Relaxed structures: PtTa2Se6

In a sheet of PtTa2Se6, one Ta atom in 6 was replaced by Mo, Sn or W. All runs used one cell of 27 atoms, in which the atoms and the in-plane lattice relaxed.

A sheet of PtTa2Se6, relaxed in r2SCAN (our DFT code):
27
Lattice="1.7835 -10.0688 0 8.4887 6.696 0 0 0 16.9236" pbc="T T F"
Se 2.683 -6.448 6.529
Se 2.088 -3.092 6.529
Se 1.494 0.265 6.529
Se 5.731 -5.908 7.101
Se 8.266 -3.728 7.09
Se 5.136 -2.552 7.101
Se 7.672 -0.372 7.09
Se 4.542 0.804 7.101
Se 7.077 2.984 7.09
Ta 4.28 -7.896 8.01
Ta 3.685 -4.54 8.01
Ta 3.091 -1.183 8.01
Pt 1.189 -6.713 8.462
Pt 0.594 -3.356 8.462
Pt 0 0 8.462
Ta 7.181 -2.19 8.914
Ta 6.587 1.167 8.914
Ta 5.993 4.523 8.914
Se 3.195 -6.357 9.834
Se 5.73 -4.177 9.822
Se 2.601 -3.001 9.834
Se 5.136 -0.821 9.822
Se 2.006 0.355 9.834
Se 4.541 2.535 9.822
Se 8.779 -3.637 10.395
Se 8.184 -0.281 10.395
Se 7.59 3.075 10.395

A sheet of PtTa2Se6, relaxed in PBEsol (our DFT code):
27
Lattice="1.7475 -9.8656 0 8.3475 6.5661 0 0 0 16.9236" pbc="T T F"
Se 2.622 -6.319 6.505
Se 2.039 -3.03 6.505
Se 1.457 0.258 6.505
Se 8.122 -3.649 7.05
Se 7.54 -0.36 7.05
Se 6.957 2.928 7.05
Se 5.637 -5.785 7.12
Se 5.054 -2.496 7.12
Se 4.472 0.792 7.12
Ta 4.164 -7.742 8.031
Ta 3.582 -4.453 8.031
Ta 2.999 -1.165 8.031
Pt 1.165 -6.577 8.462
Pt 0.582 -3.289 8.462
Pt 0 0 8.462
Ta 7.096 -2.135 8.893
Ta 6.513 1.154 8.893
Ta 5.931 4.442 8.893
Se 5.623 -4.092 9.803
Se 5.041 -0.803 9.803
Se 4.458 2.486 9.803
Se 3.138 -6.228 9.874
Se 2.555 -2.939 9.874
Se 1.973 0.349 9.874
Se 8.638 -3.557 10.419
Se 8.056 -0.269 10.419
Se 7.473 3.02 10.419

A sheet of PtTa2Se6, relaxed in r2SCAN-L (VASP):
27
Lattice="1.7861 -10.0835 0 8.5281 6.7105 0 0 0 16.9236" pbc="T T F"
Se 2.699 -6.455 6.515
Se 2.103 -3.094 6.515
Se 1.508 0.267 6.515
Se 5.755 -5.914 7.091
Se 8.291 -3.731 7.084
Se 5.16 -2.553 7.091
Se 7.696 -0.37 7.084
Se 4.564 0.809 7.091
Se 7.1 2.991 7.084
Ta 4.298 -7.905 8.007
Ta 3.703 -4.544 8.007
Ta 3.108 -1.183 8.007
Pt 1.191 -6.722 8.462
Pt 0.595 -3.361 8.462
Pt 0 0 8.462
Ta 7.206 -2.19 8.917
Ta 6.611 1.171 8.917
Ta 6.016 4.532 8.917
Se 3.214 -6.364 9.839
Se 5.75 -4.181 9.832
Se 2.619 -3.003 9.839
Se 5.154 -0.82 9.832
Se 2.023 0.358 9.839
Se 4.559 2.541 9.832
Se 8.806 -3.64 10.408
Se 8.211 -0.279 10.408
Se 7.615 3.082 10.408

A sheet of PtTa2Se6, relaxed in HSE06 (our DFT code):
27
Lattice="1.7828 -10.0648 0 8.4312 6.6837 0 0 0 16.9236" pbc="T T F"
Se 2.678 -6.446 6.535
Se 2.084 -3.091 6.535
Se 1.49 0.264 6.535
Se 5.704 -5.91 7.119
Se 8.218 -3.735 7.087
Se 5.109 -2.555 7.119
Se 7.624 -0.38 7.087
Se 4.515 0.8 7.119
Se 7.029 2.975 7.087
Ta 4.257 -7.896 8.018
Ta 3.663 -4.541 8.018
Ta 3.069 -1.187 8.018
Pt 1.189 -6.71 8.462
Pt 0.594 -3.355 8.462
Pt 0 0 8.462
Ta 7.145 -2.195 8.906
Ta 6.551 1.16 8.906
Ta 5.957 4.515 8.906
Se 3.185 -6.356 9.836
Se 5.699 -4.181 9.804
Se 2.59 -3.001 9.836
Se 5.105 -0.826 9.804
Se 1.996 0.354 9.836
Se 4.51 2.529 9.804
Se 8.724 -3.645 10.388
Se 8.13 -0.29 10.388
Se 7.536 3.065 10.388

Mo substituting for Ta in a sheet of PtTa2Se6, 1 in 6, relaxed in r2SCAN (our DFT code):
27
Lattice="1.7711 -9.9989 0 8.4449 6.6521 0 0 0 16.9236" pbc="T T F"
Se 2.654 -6.397 6.542
Se 2.067 -3.079 6.542
Se 1.527 0.271 6.496
Se 5.694 -5.87 7.097
Se 8.229 -3.699 7.068
Se 5.103 -2.53 7.097
Se 7.634 -0.353 7.079
Se 4.544 0.805 7.139
Se 7.048 2.954 7.079
Ta 4.244 -7.842 8.025
Ta 3.649 -4.51 8.034
Ta 3.063 -1.176 8.025
Pt 0.023 0.004 8.436
Pt 9.608 -0.038 8.474
Pt 9.01 3.336 8.474
Ta 7.146 -2.146 8.893
Mo 6.571 1.164 8.878
Ta 5.974 4.47 8.893
Se 5.708 -4.145 9.834
Se 5.117 -0.791 9.826
Se 1.995 0.353 9.849
Se 4.534 2.5 9.826
Se 3.168 -6.323 9.856
Se 2.574 -2.972 9.856
Se 8.751 -3.606 10.368
Se 8.097 -0.247 10.39
Se 7.52 3.013 10.39

Mo substituting for Ta in a sheet of PtTa2Se6, 1 in 6, relaxed in PBEsol (our DFT code):
27
Lattice="1.7412 -9.8298 0 8.2977 6.5389 0 0 0 16.9236" pbc="T T F"
Se 2.599 -6.29 6.517
Se 2.022 -3.03 6.517
Se 1.486 0.263 6.476
Se 8.081 -3.638 7.031
Se 7.498 -0.343 7.047
Se 6.924 2.898 7.047
Se 5.602 -5.769 7.118
Se 5.02 -2.488 7.118
Se 4.471 0.792 7.159
Ta 4.134 -7.715 8.043
Ta 2.974 -1.164 8.043
Ta 3.548 -4.441 8.054
Pt 0.019 0.003 8.438
Pt 9.447 -0.046 8.472
Pt 8.857 3.288 8.472
Ta 7.059 -2.107 8.875
Mo 6.486 1.149 8.866
Ta 5.906 4.404 8.875
Se 5.604 -4.077 9.814
Se 5.024 -0.776 9.804
Se 4.452 2.455 9.804
Se 3.118 -6.215 9.893
Se 2.535 -2.922 9.893
Se 1.96 0.347 9.887
Se 8.607 -3.545 10.393
Se 7.969 -0.239 10.406
Se 7.402 2.961 10.406

Mo substituting for Ta in a sheet of PtTa2Se6, 1 in 6, relaxed in r2SCAN-L (VASP):
27
Lattice="1.776 -10.0263 0 8.485 6.6734 0 0 0 16.9236" pbc="T T F"
Se 2.672 -6.413 6.53
Se 2.082 -3.086 6.53
Se 1.541 0.273 6.483
Se 5.719 -5.885 7.088
Se 8.255 -3.708 7.062
Se 5.125 -2.535 7.088
Se 7.662 -0.355 7.072
Se 4.565 0.809 7.128
Se 7.074 2.965 7.072
Ta 4.264 -7.862 8.023
Ta 3.668 -4.521 8.031
Ta 3.081 -1.178 8.023
Pt 0.022 0.004 8.435
Pt 9.652 -0.035 8.475
Pt 9.053 3.348 8.475
Ta 7.173 -2.151 8.896
Mo 6.597 1.169 8.882
Ta 5.998 4.484 8.896
Se 5.731 -4.155 9.841
Se 5.137 -0.793 9.835
Se 4.552 2.51 9.835
Se 3.189 -6.338 9.863
Se 2.594 -2.979 9.863
Se 2.011 0.356 9.856
Se 8.781 -3.615 10.38
Se 8.129 -0.247 10.404
Se 7.549 3.024 10.404

Mo substituting for Ta in a sheet of PtTa2Se6, 1 in 6, relaxed in HSE06 (our DFT code):
27
Lattice="1.7621 -9.9479 0 8.3959 6.6172 0 0 0 16.9236" pbc="T T F"
Se 2.645 -6.363 6.545
Se 2.06 -3.064 6.545
Se 1.52 0.269 6.5
Se 5.669 -5.841 7.111
Se 8.178 -3.681 7.061
Se 5.08 -2.516 7.111
Se 7.589 -0.346 7.075
Se 7.009 2.932 7.075
Se 4.526 0.802 7.158
Ta 4.213 -7.804 8.035
Ta 3.623 -4.488 8.044
Ta 3.039 -1.172 8.035
Pt 0.02 0.003 8.436
Pt 9.552 -0.021 8.473
Pt 8.963 3.301 8.473
Ta 7.113 -2.133 8.883
Mo 6.54 1.158 8.864
Ta 5.948 4.447 8.883
Se 5.669 -4.126 9.823
Se 5.085 -0.781 9.811
Se 4.507 2.48 9.811
Se 3.152 -6.292 9.864
Se 2.561 -2.956 9.864
Se 1.98 0.351 9.856
Se 8.695 -3.59 10.367
Se 8.042 -0.237 10.381
Se 7.471 2.985 10.381

Sn substituting for Ta in a sheet of PtTa2Se6, 1 in 6, relaxed in r2SCAN (our DFT code):
27
Lattice="1.804 -10.1848 0 8.545 6.7657 0 0 0 16.9236" pbc="T T F"
Se 2.773 -6.528 6.481
Se 2.166 -3.102 6.481
Se 1.364 0.242 6.659
Se 4.396 0.779 6.916
Se 5.796 -5.968 7.111
Se 8.265 -3.788 7.131
Se 5.198 -2.59 7.111
Se 7.849 -0.522 7.096
Se 7.193 3.186 7.096
Ta 4.312 -7.97 8.001
Ta 3.733 -4.591 7.97
Ta 3.116 -1.218 8.001
Pt 1.335 -6.944 8.435
Pt 0.672 -3.205 8.435
Pt 10.233 -3.44 8.566
Sn 6.558 1.162 8.826
Ta 7.226 -2.271 8.961
Ta 6.007 4.615 8.961
Se 3.27 -6.405 9.824
Se 5.717 -4.239 9.799
Se 2.675 -3.046 9.824
Se 1.981 0.351 9.824
Se 5.133 -0.921 9.852
Se 4.504 2.628 9.852
Se 8.391 -0.394 10.365
Se 7.745 3.252 10.365
Se 8.733 -3.705 10.523

Sn substituting for Ta in a sheet of PtTa2Se6, 1 in 6, relaxed in PBEsol (our DFT code):
27
Lattice="1.78 -10.0491 0 8.3996 6.67 0 0 0 16.9236" pbc="T T F"
Se 2.728 -6.454 6.454
Se 2.125 -3.05 6.454
Se 1.323 0.234 6.657
Se 4.318 0.765 6.903
Se 5.707 -5.885 7.136
Se 8.106 -3.746 7.101
Se 5.119 -2.561 7.136
Se 7.731 -0.556 7.07
Se 7.07 3.178 7.07
Ta 4.222 -7.87 8.018
Ta 3.629 -4.539 7.981
Ta 3.042 -1.207 8.018
Pt 1.341 -6.905 8.433
Pt 0.668 -3.104 8.433
Pt 10.046 -3.403 8.579
Sn 6.479 1.148 8.792
Ta 7.135 -2.253 8.958
Ta 5.927 4.567 8.958
Se 5.605 -4.189 9.774
Se 5.041 -0.918 9.836
Se 1.953 0.346 9.848
Se 4.419 2.594 9.836
Se 3.235 -6.316 9.855
Se 2.649 -3.006 9.855
Se 8.274 -0.397 10.371
Se 7.634 3.215 10.371
Se 8.587 -3.661 10.572

Sn substituting for Ta in a sheet of PtTa2Se6, 1 in 6, relaxed in r2SCAN-L (VASP):
27
Lattice="1.8081 -10.208 0 8.5812 6.7841 0 0 0 16.9236" pbc="T T F"
Se 2.79 -6.54 6.468
Se 2.182 -3.108 6.468
Se 1.374 0.243 6.646
Se 4.414 0.782 6.913
Se 5.817 -5.98 7.104
Se 8.29 -3.796 7.122
Se 5.217 -2.594 7.104
Se 7.873 -0.522 7.086
Se 7.215 3.194 7.086
Ta 4.328 -7.989 8.001
Ta 3.748 -4.6 7.97
Ta 3.129 -1.219 8.001
Pt 1.337 -6.961 8.434
Pt 0.673 -3.211 8.434
Pt 10.273 -3.445 8.568
Sn 6.589 1.167 8.827
Ta 7.251 -2.274 8.962
Ta 6.029 4.626 8.962
Se 3.287 -6.419 9.833
Se 5.738 -4.248 9.809
Se 2.691 -3.051 9.833
Se 1.999 0.354 9.833
Se 5.155 -0.92 9.858
Se 4.525 2.635 9.858
Se 8.418 -0.395 10.377
Se 7.77 3.262 10.377
Se 8.757 -3.713 10.537

Sn substituting for Ta in a sheet of PtTa2Se6, 1 in 6, relaxed in HSE06 (our DFT code):
27
Lattice="1.7966 -10.1428 0 8.5061 6.7372 0 0 0 16.9236" pbc="T T F"
Se 2.764 -6.501 6.483
Se 2.16 -3.088 6.483
Se 1.355 0.24 6.668
Se 4.38 0.776 6.92
Se 5.777 -5.942 7.123
Se 8.226 -3.773 7.131
Se 5.181 -2.578 7.123
Se 7.811 -0.52 7.099
Se 7.157 3.171 7.099
Ta 4.292 -7.94 8.004
Ta 3.715 -4.573 7.973
Ta 3.101 -1.211 8.004
Pt 1.327 -6.902 8.435
Pt 0.672 -3.204 8.435
Pt 10.184 -3.427 8.57
Sn 6.541 1.159 8.826
Ta 7.195 -2.261 8.957
Ta 5.98 4.595 8.957
Se 3.261 -6.377 9.825
Se 5.686 -4.223 9.787
Se 2.669 -3.034 9.825
Se 5.103 -0.912 9.84
Se 1.973 0.349 9.823
Se 4.479 2.609 9.84
Se 8.348 -0.387 10.359
Se 7.707 3.231 10.359
Se 8.688 -3.692 10.522

W substituting for Ta in a sheet of PtTa2Se6, 1 in 6, relaxed in r2SCAN (our DFT code):
27
Lattice="1.7723 -10.0055 0 8.4496 6.6564 0 0 0 16.9236" pbc="T T F"
Se 2.655 -6.403 6.541
Se 2.067 -3.08 6.541
Se 1.528 0.271 6.497
Se 5.696 -5.873 7.097
Se 8.24 -3.7 7.067
Se 5.104 -2.533 7.097
Se 7.627 -0.344 7.089
Se 4.547 0.805 7.135
Se 7.045 2.943 7.089
Ta 4.246 -7.848 8.024
Ta 3.652 -4.513 8.03
Ta 3.064 -1.177 8.024
Pt 0.024 0.004 8.437
Pt 9.614 -0.025 8.474
Pt 9.02 3.326 8.474
Ta 7.155 -2.158 8.892
W 6.566 1.163 8.891
Ta 5.978 4.484 8.892
Se 5.714 -4.148 9.833
Se 5.124 -0.789 9.82
Se 1.997 0.354 9.848
Se 4.541 2.501 9.82
Se 3.169 -6.326 9.853
Se 2.576 -2.976 9.853
Se 8.759 -3.608 10.37
Se 8.1 -0.246 10.39
Se 7.523 3.013 10.39

W substituting for Ta in a sheet of PtTa2Se6, 1 in 6, relaxed in PBEsol (our DFT code):
27
Lattice="1.7428 -9.8393 0 8.3066 6.5453 0 0 0 16.9236" pbc="T T F"
Se 2.603 -6.297 6.518
Se 2.025 -3.031 6.518
Se 1.488 0.263 6.48
Se 8.095 -3.64 7.031
Se 5.608 -5.773 7.117
Se 5.026 -2.491 7.117
Se 7.497 -0.339 7.055
Se 6.925 2.894 7.055
Se 4.476 0.793 7.15
Ta 4.139 -7.723 8.042
Ta 2.978 -1.164 8.042
Ta 3.555 -4.444 8.05
Pt 0.02 0.004 8.44
Pt 9.457 -0.032 8.472
Pt 8.871 3.278 8.472
Ta 7.07 -2.118 8.875
W 6.486 1.149 8.876
Ta 5.912 4.418 8.875
Se 5.61 -4.08 9.813
Se 5.03 -0.779 9.801
Se 4.457 2.459 9.801
Se 3.121 -6.219 9.889
Se 2.538 -2.926 9.889
Se 1.964 0.348 9.884
Se 8.617 -3.548 10.394
Se 7.976 -0.242 10.406
Se 7.407 2.967 10.406

W substituting for Ta in a sheet of PtTa2Se6, 1 in 6, relaxed in r2SCAN-L (VASP):
27
Lattice="1.777 -10.0323 0 8.4897 6.6773 0 0 0 16.9236" pbc="T T F"
Se 2.673 -6.419 6.528
Se 2.083 -3.086 6.528
Se 1.541 0.273 6.485
Se 5.72 -5.887 7.089
Se 8.265 -3.71 7.06
Se 5.127 -2.538 7.089
Se 7.656 -0.346 7.082
Se 4.568 0.809 7.123
Se 7.071 2.954 7.082
Ta 4.266 -7.867 8.022
Ta 3.671 -4.523 8.027
Ta 3.081 -1.178 8.022
Pt 0.022 0.004 8.437
Pt 9.66 -0.026 8.473
Pt 9.063 3.342 8.473
Ta 7.182 -2.163 8.895
W 6.592 1.168 8.894
Ta 6.002 4.498 8.895
Se 5.737 -4.157 9.84
Se 5.144 -0.792 9.829
Se 4.559 2.51 9.829
Se 3.19 -6.34 9.86
Se 2.595 -2.982 9.86
Se 2.013 0.357 9.855
Se 8.788 -3.617 10.384
Se 8.132 -0.247 10.403
Se 7.553 3.025 10.403

W substituting for Ta in a sheet of PtTa2Se6, 1 in 6, relaxed in HSE06 (our DFT code):
27
Lattice="1.7659 -9.9694 0 8.3966 6.6284 0 0 0 16.9236" pbc="T T F"
Se 2.645 -6.38 6.545
Se 2.059 -3.069 6.545
Se 1.522 0.27 6.5
Se 5.668 -5.853 7.113
Se 8.191 -3.69 7.059
Se 5.078 -2.525 7.113
Se 7.58 -0.341 7.084
Se 7.001 2.924 7.084
Se 4.524 0.801 7.153
Ta 4.217 -7.822 8.033
Ta 3.626 -4.499 8.04
Ta 3.039 -1.175 8.033
Pt 0.023 0.004 8.436
Pt 9.555 -0.021 8.474
Pt 8.967 3.301 8.474
Ta 7.122 -2.152 8.882
W 6.534 1.157 8.882
Ta 5.949 4.467 8.882
Se 5.679 -4.135 9.818
Se 5.093 -0.786 9.803
Se 4.513 2.488 9.803
Se 3.154 -6.304 9.86
Se 2.563 -2.966 9.86
Se 1.984 0.351 9.854
Se 8.704 -3.599 10.367
Se 8.046 -0.246 10.385
Se 7.472 2.995 10.385
